Relaxed structures: monolayer GeSe on NbC(100)

The learned potential PET-MAD placed the sheet on the contact. DFT then relaxed the sheet and the contact's outer planes.

The sheet on a slab of the contact (C48Ge14Nb48Se14), relaxed in r2SCAN+rVV10:
124
Lattice="-7.5366 4.6279 0 -3.7683 -13.8836 0 0 0 26.635" pbc="T T F"
C -4.396 -10.798 7.053
C -8.165 -8.484 7.053
C -5.024 -7.713 7.053
C -1.884 -6.942 7.053
C -8.793 -5.399 7.053
C -5.652 -4.628 7.053
C -2.512 -3.857 7.053
C -6.281 -1.543 7.053
C -3.14 -0.771 7.053
C 0 0 7.053
C -6.909 1.543 7.053
C -3.768 2.314 7.053
Nb -6.281 -9.641 7.212
Nb -3.14 -8.87 7.212
Nb -10.049 -7.327 7.212
Nb -6.909 -6.556 7.212
Nb -3.768 -5.785 7.212
Nb -7.537 -3.471 7.212
Nb -4.396 -2.7 7.212
Nb -1.256 -1.928 7.212
Nb -8.165 -0.386 7.212
Nb -5.024 0.386 7.212
Nb -1.884 1.157 7.212
Nb -5.652 3.471 7.212
C -6.281 -9.641 9.25
C -3.14 -8.87 9.25
C -10.049 -7.327 9.25
C -6.909 -6.556 9.25
C -3.768 -5.785 9.25
C -7.537 -3.471 9.25
C -4.396 -2.7 9.25
C -1.256 -1.928 9.25
C -8.165 -0.386 9.25
C -5.024 0.386 9.25
C -1.884 1.157 9.25
C -5.652 3.471 9.25
Nb -4.396 -10.798 9.372
Nb -8.165 -8.484 9.372
Nb -5.024 -7.713 9.372
Nb -1.884 -6.942 9.372
Nb -8.793 -5.399 9.372
Nb -5.652 -4.628 9.372
Nb -2.512 -3.857 9.372
Nb -6.281 -1.543 9.372
Nb -3.14 -0.771 9.372
Nb 0 0 9.372
Nb -6.909 1.543 9.372
Nb -3.768 2.314 9.372
Nb -6.281 -9.641 11.486
Nb -3.14 -8.87 11.486
Nb -10.049 -7.327 11.486
Nb -6.909 -6.556 11.486
Nb -3.768 -5.785 11.486
Nb -7.537 -3.471 11.486
Nb -4.396 -2.7 11.486
Nb -1.256 -1.928 11.486
Nb -8.165 -0.386 11.486
Nb -5.024 0.386 11.486
Nb -1.884 1.157 11.486
Nb -5.652 3.471 11.486
C -4.396 -10.798 11.588
C -8.165 -8.484 11.588
C -5.024 -7.713 11.588
C -1.884 -6.942 11.588
C -8.793 -5.399 11.588
C -5.652 -4.628 11.588
C -2.512 -3.857 11.588
C -6.281 -1.543 11.588
C -3.14 -0.771 11.588
C 0 0 11.588
C -6.909 1.543 11.588
C -3.768 2.314 11.588
Nb -4.426 -10.827 13.643
Nb -11.265 -9.243 13.636
Nb -8.838 -5.422 13.632
Nb -6.247 -1.503 13.643
Nb -6.946 1.55 13.641
Nb -8.137 -8.456 13.656
Nb -4.987 -7.702 13.666
Nb -5.701 -4.651 13.665
Nb -2.548 -3.891 13.661
Nb -9.379 -2.31 13.651
Nb -3.085 -0.751 13.662
Nb -3.808 2.313 13.665
C -6.285 -9.646 13.777
C -3.137 -8.87 13.752
C -10.05 -7.327 13.783
C -6.908 -6.551 13.76
C -3.771 -5.79 13.765
C -7.536 -3.472 13.757
C -4.399 -2.703 13.82
C -1.258 -1.921 13.766
C -8.162 -0.387 13.767
C -5.028 0.384 13.774
C -1.885 1.154 13.773
C -5.655 3.467 13.77
Ge -4.528 -8.091 16.492
Ge -8.386 -3.054 16.501
Ge -4.389 1.389 16.538
Ge -8.147 -8.04 16.619
Se -6.335 -4.551 16.607
Ge -8.055 1.612 16.647
Ge -4.417 -12.361 16.726
Se -2.535 -4.524 16.663
Ge -4.426 -2.749 16.745
Se -10.091 -4.999 16.834
Se -6.291 -0.301 16.82
Se -2.514 -0.31 16.759
Se -10.133 -9.53 16.953
Se -6.318 -9.73 17.127
Se -4.436 -7.01 18.807
Se -8.131 -7.089 18.995
Se -8.28 -2.456 19.003
Ge -6.304 -5.316 19.075
Ge -2.575 -5.325 19.133
Se -4.447 1.972 19.103
Se -8.188 2.106 19.193
Se -4.39 -11.896 19.273
Ge -10.07 -5.479 19.331
Se -4.44 -2.503 19.336
Ge -6.346 -0.793 19.335
Ge -2.535 -0.806 19.324
Ge -6.266 3.739 19.436
Ge -6.324 -10.25 19.585

The sheet on a slab of the contact (C60Ge14Nb60Se14), relaxed in r2SCAN+rVV10:
148
Lattice="-7.5366 4.6279 0 -3.7683 -13.8836 0 0 0 28.8798" pbc="T T F"
C -6.281 -9.641 7.046
C -3.14 -8.87 7.046
C -10.049 -7.327 7.046
C -6.909 -6.556 7.046
C -3.768 -5.785 7.046
C -7.537 -3.471 7.046
C -4.396 -2.7 7.046
C -1.256 -1.928 7.046
C -8.165 -0.386 7.046
C -5.024 0.386 7.046
C -1.884 1.157 7.046
C -5.652 3.471 7.046
Nb -4.396 -10.798 7.217
Nb -8.165 -8.484 7.217
Nb -5.024 -7.713 7.217
Nb -1.884 -6.942 7.217
Nb -8.793 -5.399 7.217
Nb -5.652 -4.628 7.217
Nb -2.512 -3.857 7.217
Nb -6.281 -1.543 7.217
Nb -3.14 -0.771 7.217
Nb 0 0 7.217
Nb -6.909 1.543 7.217
Nb -3.768 2.314 7.217
C -4.396 -10.798 9.308
Nb -6.281 -9.641 9.325
Nb -3.14 -8.87 9.325
C -8.165 -8.484 9.308
C -5.024 -7.713 9.308
Nb -10.049 -7.327 9.325
C -1.884 -6.942 9.308
Nb -6.909 -6.556 9.325
Nb -3.768 -5.785 9.325
C -8.793 -5.399 9.308
C -5.652 -4.628 9.308
C -2.512 -3.857 9.308
Nb -7.537 -3.471 9.325
Nb -4.396 -2.7 9.325
Nb -1.256 -1.928 9.325
C -6.281 -1.543 9.308
C -3.14 -0.771 9.308
Nb -8.165 -0.386 9.325
C 0 0 9.308
Nb -5.024 0.386 9.325
Nb -1.884 1.157 9.325
C -6.909 1.543 9.308
C -3.768 2.314 9.308
Nb -5.652 3.471 9.325
Nb -4.396 -10.798 11.555
C -6.281 -9.641 11.56
C -3.14 -8.87 11.56
Nb -8.165 -8.484 11.555
Nb -5.024 -7.713 11.555
C -10.049 -7.327 11.56
Nb -1.884 -6.942 11.555
C -6.909 -6.556 11.56
C -3.768 -5.785 11.56
Nb -8.793 -5.399 11.555
Nb -5.652 -4.628 11.555
Nb -2.512 -3.857 11.555
C -7.537 -3.471 11.56
C -4.396 -2.7 11.56
C -1.256 -1.928 11.56
Nb -6.281 -1.543 11.555
Nb -3.14 -0.771 11.555
C -8.165 -0.386 11.56
Nb 0 0 11.555
C -5.024 0.386 11.56
C -1.884 1.157 11.56
Nb -6.909 1.543 11.555
Nb -3.768 2.314 11.555
C -5.652 3.471 11.56
C -4.396 -10.798 13.8
Nb -6.281 -9.641 13.807
Nb -3.14 -8.87 13.807
C -8.165 -8.484 13.8
C -5.024 -7.713 13.8
Nb -10.049 -7.327 13.807
C -1.884 -6.942 13.8
Nb -6.909 -6.556 13.807
Nb -3.768 -5.785 13.807
C -8.793 -5.399 13.8
C -5.652 -4.628 13.8
C -2.512 -3.857 13.8
Nb -7.537 -3.471 13.807
Nb -4.396 -2.7 13.807
Nb -1.256 -1.928 13.807
C -6.281 -1.543 13.8
C -3.14 -0.771 13.8
Nb -8.165 -0.386 13.807
C 0 0 13.8
Nb -5.024 0.386 13.807
Nb -1.884 1.157 13.807
C -6.909 1.543 13.8
C -3.768 2.314 13.8
Nb -5.652 3.471 13.807
Nb -4.447 -10.846 15.917
Nb -11.247 -9.247 15.909
Nb -8.115 -8.43 15.933
Nb -4.962 -7.696 15.945
Nb -8.862 -5.421 15.906
Nb -5.721 -4.661 15.942
Nb -2.571 -3.906 15.938
Nb -9.35 -2.3 15.929
Nb -6.228 -1.493 15.921
Nb -3.063 -0.742 15.941
Nb -6.962 1.546 15.912
Nb -3.829 2.308 15.943
C -3.134 -8.871 16.031
C -6.908 -6.546 16.046
C -3.771 -5.792 16.048
C -7.535 -3.47 16.037
C -1.255 -1.911 16.045
C -8.164 -0.385 16.049
C -6.284 -9.647 16.059
C -10.048 -7.325 16.067
C -4.4 -2.7 16.12
C -5.026 0.389 16.051
C -1.883 1.157 16.059
C -5.661 3.459 16.053
Ge -4.55 -8.129 18.699
Ge -8.411 -3.06 18.704
Ge -4.385 1.365 18.733
Ge -8.155 -8.128 18.81
Se -6.338 -4.53 18.818
Ge -8.039 1.563 18.829
Ge -4.441 -12.352 18.946
Se -2.528 -4.544 18.875
Ge -4.408 -2.746 18.926
Se -6.273 -0.344 19.03
Se -2.523 -0.324 18.983
Se -10.103 -5.017 19.06
Se -10.174 -9.544 19.172
Se -6.322 -9.764 19.392
Se -4.43 -7.026 20.994
Se -8.132 -7.116 21.136
Se -8.273 -2.473 21.208
Ge -6.302 -5.335 21.258
Ge -2.569 -5.338 21.34
Se -4.464 1.945 21.312
Se -8.189 2.068 21.387
Se -4.395 -11.915 21.504
Ge -10.065 -5.507 21.543
Ge -6.327 -0.824 21.549
Se -4.433 -2.537 21.564
Ge -2.541 -0.85 21.55
Ge -6.287 3.707 21.654
Ge -6.343 -10.289 21.841
